Relaxed structures from a DFT study of gaseous AlBr3; name: aluminium tribromide

They can include metastable forms and fragments. An ion may have rearranged or come apart. Learned potentials proposed many of the starting structures.

The neutral form of AlBr3 (1 Al and 3 Br atoms, singlet), relaxed in ωB97X-D3(BJ):
4
pbc="F F F"
Al 0.001 0 -0.001
Br 0.591 -1.36 -1.652
Br -0.032 2.196 -0.324
Br -0.56 -0.836 1.977

The cation of AlBr3 (1 Al and 3 Br atoms, charge +1, doublet), relaxed in ωB97X-D3(BJ):
4
pbc="F F F"
Al 0.092 -0.274 0.145
Br 0.631 1.931 0.118
Br -1.455 0.444 -1.353
Br 0.731 -2.101 1.09

The anion of AlBr3 (1 Al and 3 Br atoms, charge -1, doublet), relaxed in ωB97X-D3(BJ):
4
pbc="F F F"
Al 0.606 -0.063 0.213
Br 0.25 -1.312 -1.752
Br 0.096 2.184 -0.276
Br -0.951 -0.809 1.815
